Relaxed point defects in Ca7MnHf6N14 (R-3)

Each is one defect in a periodic cell, named by the atoms that it adds and removes. Nearby atoms may have rearranged, and its site needn't be the most stable one. Unless it was free, the lattice is the bulk crystal's, which may come from another functional.

One N vacancy (Ca28Hf24Mn4N55, net moment 13 μB), relaxed in r2SCAN:
111
Lattice="0 9.938 5.5592 8.6066 -4.969 5.5592 8.6066 4.969 -5.5592" pbc="T T T"
Mn 12.889 2.516 -2.772
Hf 7.365 3.523 -2.805
Hf 10.44 4.63 -2.765
Hf 7.963 6.763 -2.8
N 8.002 1.773 -1.59
N 11.136 2.824 -1.62
N 5.508 3.871 -1.613
N 8.618 4.954 -1.588
N 11.675 6.036 -1.581
N 6.155 7.093 -1.582
N 9.207 8.218 -1.605
Ca 3.074 1.105 -0.012
Ca 11.689 1.064 -0.01
Ca 6.137 2.132 -0.035
Ca 14.706 2.117 -0.024
Ca 9.217 3.207 0.025
Ca 3.673 4.221 -0.037
Ca 12.29 4.243 -0.023
Ca 6.778 5.314 0.007
Ca 9.813 6.372 0.026
Ca 12.914 7.448 0.007
Ca 7.401 8.537 -0.04
Ca 10.475 9.547 0.035
Ca 8.016 11.703 -0.002
N 6.299 12.032 1.508
N 3.716 -0.758 1.628
N 12.294 -0.736 1.615
N 15.353 0.334 1.591
N 6.754 0.359 1.587
N 1.231 1.427 1.602
N 9.821 1.42 1.596
N 4.31 2.487 1.589
N 12.878 2.482 1.591
N 15.915 3.481 1.553
N 7.401 3.594 1.616
N 10.4 4.622 1.62
N 4.889 5.677 1.579
N 13.528 5.671 1.59
N 7.998 6.697 1.614
N 11.063 7.806 1.581
N 5.545 8.873 1.589
N 8.651 9.924 1.575
N 11.71 11.039 1.604
N 9.262 13.132 1.579
N 1.782 4.659 1.666
Mn 17.164 4.919 2.736
Hf 3.205 6.03 2.705
Hf 6.764 10.338 2.747
Hf 7.329 -1.42 2.779
Hf 10.451 -0.365 2.817
Hf 13.505 0.648 2.778
Hf 4.894 0.707 2.78
Hf 8.011 1.778 2.78
Hf 2.414 2.894 2.798
Hf 11.054 2.856 2.781
Hf 5.585 3.88 2.782
Hf 14.158 3.883 2.754
Mn 8.611 4.962 2.787
Hf 11.671 6.023 2.781
Hf 6.22 7.115 2.784
Hf 14.809 7.063 2.787
Hf 9.236 8.15 2.786
Hf 12.324 9.23 2.792
Hf 3.703 9.279 2.784
Hf 9.883 11.363 2.777
Mn 4.309 12.417 2.78
N 5.479 -1.105 3.935
N 9.198 3.25 3.944
N 6.819 5.309 3.939
N 15.428 5.313 3.939
N 9.81 6.347 3.942
N 13.506 10.668 3.945
N 7.953 -3.19 3.961
N 8.569 0.028 3.978
N 11.666 1.052 3.984
N 6.136 2.139 3.974
N 3.68 4.294 3.973
N 12.286 4.259 3.975
N 4.297 7.434 3.975
N 12.907 7.452 3.975
N 7.383 8.496 3.967
N 16.011 8.514 3.96
N 1.838 9.568 3.978
N 10.455 9.572 3.974
N 4.917 10.671 3.952
N 10.92 -2.107 4.05
Ca 12.922 2.5 5.535
Ca 7.377 3.558 5.518
Ca 10.451 4.636 5.52
Ca 8.004 6.724 5.537
Ca 8.605 -4.964 5.553
Ca 9.165 -1.745 5.603
Ca 6.762 0.339 5.581
Ca 9.821 1.415 5.62
Ca 4.918 5.7 5.575
Ca 13.544 5.696 5.576
Ca 11.087 7.803 5.6
Ca 2.541 7.867 5.644
Ca 14.139 8.838 5.591
Ca 5.537 8.877 5.574
Ca 8.609 9.936 5.559
N 5.53 3.911 7.148
N 8.603 4.939 7.131
N 8.029 1.729 7.208
N 11.046 2.827 7.182
N 11.707 6.061 7.182
N 6.112 7.11 7.161
N 9.217 8.147 7.154
Hf 9.187 3.334 8.257
Hf 6.703 5.37 8.346
Hf 9.865 6.476 8.387
